Relaxed structures: amorphous Ta55Si29Hf10Zr6 oxide

A learned potential made each cell by melting and quenching, and DFT then relaxed it at 0 K.

A cell of the glass, with its volume free (Hf3O68Si9Ta16Zr2), relaxed in r2SCAN+rVV10:
98
Lattice="11.108 0 0 0 11.108 0 0 0 11.108" pbc="T T T"
O 10.291 6.25 0.016
Si 4.424 6.895 0.004
Ta 9.553 1.77 0.055
O 10.14 3.606 0.138
O 2.549 2.619 0.567
O 5.05 3.954 0.656
O 8.887 9.067 0.744
O 3.904 10.093 0.768
O 7.959 2.113 0.982
Ta 3.176 4.368 1.107
O 10.424 0.716 1.332
O 1.337 5.003 1.298
Hf 3.491 0.855 1.374
Ta 10.953 9.902 1.481
O 3.99 7.285 1.551
O 0.467 8.04 1.647
O 5.31 1.409 1.715
Ta 0.054 6.234 1.796
O 6.142 8.883 2.116
O 1.608 10.475 2.235
Ta 8.047 9.431 2.429
O 9.488 5.656 2.457
O 7.489 0.087 2.554
Ta 6.897 1.97 2.62
O 7.724 3.741 2.898
O 3.538 4.528 2.894
O 9.86 9.845 3.016
Ta 4.896 7.959 3.08
O 2.954 1.546 3.18
O 5.919 6.317 3.378
Si 8.865 4.648 3.558
O 0.793 6.135 3.694
O 3.557 9.333 3.721
Si 2.029 9.89 3.713
O 8.019 8.141 3.808
O 5.477 2.945 3.882
O 10.089 3.738 4.119
O 1.074 8.688 4.193
Hf 4.886 4.885 4.409
O 7.389 1.565 4.52
O 3.498 6.566 4.494
Si 2.283 1.456 4.608
O 1.053 2.443 4.846
O 8.323 5.558 4.778
Ta 1.76 7.1 4.949
O 5.645 8.408 4.914
O 1.843 11.02 4.86
O 5.159 0.045 5.204
Ta 7.173 7.019 5.194
Si 10.804 3.08 5.384
Ta 5.83 1.76 5.502
O 3.327 1.754 5.846
O 5.793 5.97 5.887
O 4.973 3.626 6.195
Hf 4.48 9.511 6.186
O 9.774 2.18 6.259
O 2.662 8.556 6.393
O 0.018 4.135 6.65
O 0.888 6.635 6.575
O 7.88 7.861 6.728
O 6.552 1.521 7.21
O 7.869 4.174 7.247
O 2.893 4.841 7.281
Si 3.216 1.265 7.407
Si 4.278 4.012 7.618
O 5.694 8.915 7.647
O 3.945 10.972 7.637
Ta 9.345 3.405 7.72
O 1.701 1.292 7.965
Ta 1.134 5.184 8.039
Zr 1.24 8.45 8.03
Si 7.276 8.74 7.963
O 8.014 10.208 8.164
O 3.845 2.537 8.269
O 10.456 9.011 8.351
O 5.17 4.784 8.708
O 10.272 4.84 8.873
Zr 7.067 0.953 9.054
O 1.326 6.712 9.053
O 2.325 9.542 9.149
O 8.909 2.268 9.17
O 1.597 3.877 9.362
O 7.884 8.118 9.375
Ta 1.83 2.034 9.761
Ta 9.242 9.464 9.764
O 5.721 10.795 9.779
O 6.321 2.602 9.874
Ta 4.024 10.006 10.006
O 4.333 8.136 10.106
O 0.202 1.439 10.158
O 8.686 0.142 10.309
O 3.13 0.715 10.341
Ta 6.183 4.447 10.299
O 8.058 4.847 10.297
Si 9.663 4.946 10.445
O 10.954 9.757 10.709
O 3.343 5.706 10.833
O 5.901 6.281 10.979

A cell of the glass, with its volume free (Hf3O71Si9Ta18Zr), relaxed in r2SCAN+rVV10:
102
Lattice="11.5352 0 0 0 11.5352 0 0 0 11.5352" pbc="T T T"
O 9.261 2.729 0.007
Ta 10.8 1.364 0.129
Ta 6.879 9.304 0.065
O 0.769 0.105 0.16
O 10.782 5.119 0.208
Si 5.053 0.654 0.357
O 11.09 8.886 0.804
O 5.93 8.021 0.961
O 8.316 9.939 0.953
Ta 9.308 4.487 1.106
O 2.372 9.756 1.054
O 7.276 3.508 1.217
Ta 4.155 7.142 1.363
O 10.06 0.618 1.627
O 2.331 7.224 1.65
O 5.342 1.165 1.826
O 4.518 5.345 1.761
O 9.022 5.855 2.345
Ta 1.132 8.752 2.268
Hf 9.782 10.285 2.441
O 10.106 3.389 2.505
Hf 6.477 2.49 2.775
O 0.021 7.267 2.886
O 0.156 10.181 2.949
O 4.461 7.893 3.082
O 9.038 8.498 3.097
Si 4.772 4.998 3.36
O 7.378 1.05 3.638
O 4.961 3.427 3.596
O 6.19 5.725 3.706
Ta 9.907 7.025 3.697
O 2.161 8.778 3.902
O 7.927 3.818 4.139
O 9.212 10.861 4.212
O 3.621 5.67 4.252
Ta 10.038 3.416 4.404
O 10.537 5.254 4.695
Ta 3.357 7.547 4.652
Si 8.384 0.553 4.79
Si 7.246 5.164 4.781
O 0.285 2.87 4.864
O 9.416 1.767 5.086
O 8.333 6.309 5.113
O 10.438 7.601 5.534
O 1.925 6.781 5.727
O 7.504 0.247 6.093
O 4.468 8.104 6.07
Si 1.207 2.795 6.179
O 6.484 4.898 6.194
O 1.945 1.335 6.295
O 2.191 4.065 6.328
O 9.47 4.068 6.478
Ta 9.833 6.185 6.581
O 3.097 10.118 6.805
O 5.933 9.975 7.102
Si 4.473 9.303 7.2
O 5.031 2.935 7.335
Ta 1.964 5.751 7.266
O 0.322 2.986 7.543
O 11.531 5.976 7.528
Si 7.092 11.061 7.463
O 0.244 10.669 7.557
Ta 2.019 11.52 7.602
O 9.886 1.219 7.746
O 3.891 5.578 7.694
O 8.75 7.402 7.664
Ta 5.496 4.704 7.781
O 8.506 10.394 8.042
Ta 9.848 3.052 8.078
O 2.131 7.439 8.236
O 3.627 0.4 8.497
O 6.5 0.56 8.527
Ta 10.21 11.007 8.588
O 9.455 5.29 8.668
O 6.569 6.091 8.697
O 4.282 8.809 8.742
Zr 4.936 1.781 8.937
O 1.181 1.073 9.037
O 8.24 2.851 9.127
O 1.52 4.878 9.225
Ta 8.174 6.729 9.332
Ta 1.406 2.872 9.62
O 10.869 3.528 9.62
O 5.882 3.851 9.576
O 3.233 2.81 9.679
Hf 11.214 5.589 9.807
Ta 2.733 8.272 9.752
O 10.663 9.56 9.764
O 2.182 10.101 10.04
O 7.483 8.377 10.084
O 10.018 0.499 10.218
O 9.906 7.206 10.4
O 0.821 7.526 10.412
Ta 7.322 3.291 10.723
Si 10.998 8.388 10.812
O 5.857 1.758 10.935
O 8.029 5.106 10.916
O 3.771 7.325 10.963
O 0.798 2.629 11.391
O 5.704 10.754 11.439
O 3.47 0.451 11.534
Si 2.195 10.945 11.49

A cell of the glass, with its volume free (Hf3O68Si9Ta16Zr2), relaxed in r2SCAN+rVV10:
98
Lattice="10.9478 0 0 0 10.9478 0 0 0 10.9478" pbc="T T T"
Si 5.317 3.812 0.052
O 1.213 9.275 0.149
Si 0.375 10.695 0.236
O 7.725 1.098 0.407
O 3.088 1.429 0.628
O 2.791 7.311 0.616
O 5.638 7.916 0.664
O 8.038 6.914 0.84
O 5.678 2.525 1.03
O 5.075 4.952 1.229
Si 6.914 1.613 1.66
Si 6.826 7.479 1.686
O 0.577 0.16 1.802
O 9.795 8.526 1.909
Zr 3.901 1.634 2.292
O 5.835 0.536 2.368
O 0.787 6.551 2.387
Ta 2.525 7.339 2.399
O 7.026 8.935 2.487
O 7.726 2.508 2.741
O 8.418 0.157 2.9
O 0.328 4.129 2.983
O 6.5 6.45 2.962
O 4.315 8.232 2.978
Ta 4.993 5.012 3.131
O 1.861 8.953 3.082
O 1.942 1.876 3.264
O 4.47 3.275 3.335
Si 10.766 5.638 3.323
O 9.157 5.817 3.273
Ta 5.311 9.738 3.289
O 3.599 10.789 3.265
O 3.362 5.858 3.382
Ta 9.12 9.389 3.355
Ta 1.419 10.726 3.505
O 10.381 1.852 3.833
Si 0.729 2.825 3.823
O 10.716 9.963 4.156
Ta 8.532 1.55 4.264
O 8.452 8.082 4.582
O 6.194 4.786 4.734
Ta 7.774 6.06 4.685
O 0.195 6.052 4.827
O 5.992 9.648 4.97
O 6.953 2.193 5.149
O 1.852 0.116 5.347
O 1.082 3.283 5.341
O 8.449 10.786 5.328
O 8.734 4.795 5.681
O 4.031 3.408 6.024
O 9.48 2.09 6.228
O 7.124 6.972 6.213
Si 0.69 6.268 6.325
Ta 5.967 3.234 6.42
O 2.199 5.639 6.37
Hf 7.388 8.953 6.352
O 0.478 7.841 6.574
O 3.981 10.372 6.638
Ta 2.341 3.741 6.677
Ta 9.29 0.424 7.123
O 0.151 10.561 7.21
Ta 2.254 10.947 7.214
O 9.231 9.167 7.292
O 5.39 1.728 7.418
O 10.806 5.356 7.4
O 1.988 1.859 7.494
Ta 9.162 4.024 7.461
O 7.556 3.06 7.575
O 5.731 4.763 7.56
Si 10.893 8.911 7.674
O 7.392 10.902 7.693
O 5.888 8.965 7.767
Ta 5.189 10.916 8.035
O 1.807 9.259 8.173
O 8.233 5.412 8.387
O 2.037 4.015 8.517
Si 6.669 5.229 8.795
O 3.512 0.442 8.858
O 9.348 0.994 8.863
O 10.209 3.563 8.963
O 1.77 6.433 9.241
O 6.084 6.658 9.229
O 10.76 8.287 9.17
Ta 0.525 4.901 9.644
O 3.912 8.576 9.563
Ta 2.075 8.152 9.809
Ta 5.8 8.403 9.755
O 5.91 10.485 9.848
Zr 2.378 2.253 9.856
Hf 8.055 10.822 9.898
O 7.832 8.768 9.953
O 0.911 0.828 10.129
O 4.079 3.409 10.106
O 6.578 4.248 10.094
O 10.426 6.12 10.628
O 1.264 3.757 10.873
Hf 9.529 7.924 10.902
O 9.785 10.176 10.859

A cell of the glass, with its volume free (Hf3O68Si9Ta16Zr2), relaxed in r2SCAN+rVV10:
98
Lattice="11.2413 0 0 0 11.2413 0 0 0 11.2413" pbc="T T T"
O 2.628 4.122 0.024
O 4.75 10.571 0.034
Ta 5.299 6.709 0.099
Hf 8.23 7.37 0.25
O 8.755 2.787 0.26
O 6.817 5.976 0.852
O 6.454 8.467 0.904
O 1.944 10.726 0.945
Ta 9.028 1.033 1.044
Ta 1.307 1.281 0.982
O 10.562 4.925 1.059
O 7.729 10.915 1.066
Ta 2.861 9.077 1.19
O 10.787 0.618 1.501
O 4.129 5.943 1.469
Ta 3.112 4.389 1.732
O 9.519 7.402 1.72
Ta 5.979 10.213 1.665
Hf 0.106 6.647 1.81
O 1.612 8.067 2.077
O 5.603 0.82 2.212
O 2.108 2.379 2.255
O 4.603 3.331 2.287
O 4.216 9.467 2.358
O 1.62 5.193 2.593
O 8.602 1.773 2.712
Si 5.262 2.102 3.111
O 6.618 9.669 3.402
O 8.622 4.28 3.657
O 1.207 0.444 3.826
O 6.512 2.678 3.95
Si 8.119 2.781 3.872
O 10.82 6.241 3.945
O 10.848 9.49 4.075
O 4.163 1.641 4.223
O 6.806 6.519 4.379
O 2.647 6.781 4.447
Zr 8.824 6.033 4.531
O 2.261 9.452 4.546
Ta 2.35 1.769 4.622
O 8.607 8.211 4.591
Si 0.896 10.299 4.64
Hf 1.255 5.439 4.69
Ta 6.507 8.315 4.74
O 1.71 3.497 4.81
O 4.633 8.378 4.87
Si 3.065 8.18 5.117
O 8.76 2.171 5.235
Si 9.663 9.294 5.188
O 8.858 10.71 5.331
Si 8.509 0.843 6.095
O 0.484 10.681 6.144
O 2.419 1.123 6.314
O 9.108 5.386 6.372
O 10.234 8.584 6.529
O 6.923 0.807 6.59
O 6.681 8.676 6.57
O 1.465 5.714 6.652
O 2.71 8.077 6.718
O 5.439 3.066 7.23
O 4.087 5.903 7.235
Si 2.581 6.606 7.391
O 9.363 0.992 7.479
Si 6.018 1.645 7.685
Zr 1.262 0.118 7.836
O 8.526 9.871 8.003
O 8.365 7.339 8.071
O 4.817 0.728 8.249
O 6.844 5.003 8.201
Ta 8.641 5.401 8.235
Ta 4.898 4.612 8.295
O 0.9 1.971 8.474
Ta 10.067 8.617 8.468
Ta 6.919 8.685 8.483
O 4.957 8.918 8.494
O 3.285 3.626 8.692
O 10.885 6.867 8.683
O 0.005 10.003 8.785
O 7.082 1.818 8.938
O 9.502 3.828 8.856
Ta 8.312 0.351 8.954
O 2.248 6.668 8.974
O 2.69 10.507 8.975
O 6.708 10.446 9.423
Ta 4.498 10.48 9.4
Ta 1.789 3.065 9.708
O 0.572 4.697 9.732
Si 0.826 6.331 9.681
O 6.539 7.431 9.88
O 4.887 5.347 10.033
O 9.067 8.631 10.157
O 8.941 5.729 10.32
O 9.417 0.514 10.375
O 2.468 1.573 10.701
Ta 9.984 4.028 10.79
O 0.238 2.606 11.109
O 0.711 6.97 11.129
O 3.794 8.072 11.13

A cell of the glass, with its volume free (Hf3O71Si8Ta18Zr2), relaxed in r2SCAN+rVV10:
102
Lattice="11.2369 0 0 0 11.2369 0 0 0 11.2369" pbc="T T T"
Hf 8.384 6.727 0.525
O 3.28 0.848 0.569
O 8.886 4.594 0.593
O 10.49 6.583 0.627
Si 4.199 7.366 0.676
O 1.026 10.505 0.729
O 3.807 5.825 0.804
Ta 10.968 4.724 0.924
Ta 2.866 10.178 0.926
O 7.51 2.276 1.015
Ta 5.735 2.994 0.996
O 7.784 8.669 1.023
O 5.116 10.201 0.998
O 2.925 8.313 1.109
O 1.53 4.875 1.429
O 3.65 3.347 1.527
O 9.729 10.296 1.497
O 5.394 7.671 1.751
Si 3.078 4.86 1.867
Ta 6.332 9.308 1.988
O 5.819 4.532 2.087
O 1.184 1.848 2.203
O 7.813 6.412 2.409
O 5.41 1.657 2.507
Hf 3.168 1.619 2.558
O 10.624 3.814 2.57
O 9.71 1.448 2.669
Si 9.328 11.104 2.797
O 3.112 10.707 2.902
Si 11.08 2.294 2.993
O 7.681 11.089 3.018
O 3.21 5.235 3.437
Ta 6.816 5.346 3.525
O 7.314 3.407 3.731
O 3.146 7.922 3.708
O 5.608 9.459 3.84
Ta 6.994 1.618 3.933
O 10.172 10.539 4.038
O 2.863 2.208 4.391
Ta 3.834 9.538 4.392
O 5.441 6.252 4.492
O 0.159 2.048 4.565
O 8.05 5.553 4.894
Ta 3.581 6.383 4.962
O 5.617 1.552 5.079
O 1.322 4.189 5.092
Si 1.55 2.593 5.244
O 0.708 9.195 5.441
O 8.245 1.491 5.525
Si 10.627 10.131 5.512
O 1.571 6.673 5.677
O 3.715 10.9 5.704
O 10.426 5.722 5.765
Si 0.707 5.326 6.036
O 3.571 8.264 6.023
Si 8.91 5.473 6.226
O 9.341 9.387 6.182
O 11.061 0.077 6.518
O 3.586 5.424 6.59
O 6.445 10.399 6.6
O 1.695 2.036 6.745
Zr 5.044 0.671 6.828
O 8.767 3.979 6.839
Ta 1.643 8.39 6.915
O 8.338 6.63 7.17
Ta 8.475 2.182 7.315
Ta 8.03 9.943 7.429
O 6.551 2.252 7.544
O 0.925 4.839 7.555
O 2.313 9.841 7.804
Ta 0.546 1.056 7.983
O 0.132 7.833 8.011
O 5.62 7.759 8.01
O 8.524 0.324 8.132
O 10.367 2.211 8.075
O 4.262 1.962 8.225
O 6.394 5.011 8.266
O 2.729 7.367 8.332
Zr 2.579 5.38 8.49
Ta 7.092 6.802 8.647
O 4.805 10.81 8.65
O 7.895 8.731 8.799
Hf 4.089 8.827 8.778
Ta 5.656 3.433 9.028
O 1.994 1.359 9.325
O 8.071 2.861 9.339
O 3.971 4.247 9.281
O 0 10.959 9.275
O 9.201 6.346 9.589
Ta 10.865 7.118 9.715
Ta 3.713 0.818 9.789
O 1.05 5.931 10.009
O 3.17 10.13 10.271
O 4.484 7.807 10.409
O 5.148 1.946 10.547
O 6.879 6.651 10.511
O 10.368 8.783 10.529
O 6.218 4.097 10.751
O 10.829 3.337 10.921
O 9.593 0.995 10.956
Ta 8.896 2.764 10.981
Ta 10.626 10.582 11.037

A cell of the glass, with its volume free (Hf3O68Si9Ta16Zr2), relaxed in r2SCAN+rVV10:
98
Lattice="11.1372 0 0 0 11.1372 0 0 0 11.1372" pbc="T T T"
O 5.273 6.286 0.034
Si 4.97 1.998 0.178
O 8.334 1.527 0.39
O 5.478 3.511 0.671
O 0.406 0.961 0.765
Si 1.306 5.975 0.85
Si 10.752 8.41 1.117
O 4.956 0.705 1.206
Ta 3.688 10.345 1.165
O 9.491 7.379 1.327
O 8.013 5.361 1.397
O 0.96 7.499 1.424
O 1.695 4.948 2.024
O 3.372 8.728 2.111
O 11.063 9.641 2.093
Ta 8.09 1.307 2.207
O 2.3 11.001 2.4
O 7.587 10.694 2.482
Ta 0.478 0.642 2.634
O 3.618 2.72 2.717
O 6.76 2.441 2.831
Ta 8.639 6.385 2.918
O 9.759 1.255 2.996
O 7.384 7.755 3.148
O 1.126 2.239 3.242
Zr 1.765 8.917 3.296
Ta 2.178 3.915 3.618
O 8.845 4.547 3.633
O 10.328 6.886 3.615
Ta 5.158 3.295 3.668
O 3.836 4.744 4.033
Hf 7.199 9.523 4.011
O 5.297 9.678 4.116
O 1.567 7.275 4.335
O 0.437 10.463 4.261
O 6.397 4.55 4.532
O 0.697 4.841 4.537
Si 0.299 6.377 4.696
O 2.824 9.523 4.859
O 5.114 2.094 5.042
Si 7.943 4.651 4.976
O 8.228 6.302 5.182
Si 4.309 9.44 5.388
O 7.149 0.032 5.521
O 2.322 3.173 5.51
O 8.512 8.934 5.532
Si 0.377 10.658 5.877
O 4.821 7.989 5.999
O 1.312 0.784 6.154
O 8.365 3.754 6.228
O 10.783 6.794 6.171
O 9.969 11.107 6.186
O 4.542 10.555 6.536
Hf 5.514 1.08 6.699
O 4.505 5.393 6.768
Ta 8.947 7.319 6.756
O 0.802 9.417 6.805
O 2.514 7.144 6.881
Ta 8.341 10.483 6.886
Si 4.112 6.958 7.007
Ta 1.77 2.334 7.06
O 3.782 1.998 7.461
O 6.084 3.097 7.645
O 0.138 3.247 7.573
O 8.128 6.016 7.725
O 7.905 8.783 7.835
Ta 4.307 3.881 7.873
Ta 1.11 7.862 7.935
O 6.91 0.296 7.989
Hf 7.968 3.956 8.166
O 10.198 8.058 8.227
O 2.411 3.936 8.297
O 0.798 6.094 8.617
O 4.572 7.243 8.562
O 9.202 10.81 8.689
O 1.446 1.147 8.779
O 8.595 2.222 8.888
Ta 0.429 4.349 9.116
O 9.663 4.555 9.295
O 2.236 8.29 9.334
O 4.686 4.463 9.562
Ta 8.952 9.009 9.639
Ta 7.75 0.817 9.77
O 5.993 1.532 10.13
O 7.206 4.692 10.07
O 8.162 7.405 10.14
Ta 3.904 7.437 10.312
Ta 1.725 1.434 10.544
O 0.985 3.227 10.528
O 7.774 10.161 10.599
O 3.474 2.172 10.731
O 10.533 8.933 10.731
Si 5.739 4.786 10.777
Zr 8.979 5.788 10.894
O 2.58 6.232 11.01
O 4.484 9.061 10.97
O 2.527 10.794 10.952
O 11.114 5.56 11.122
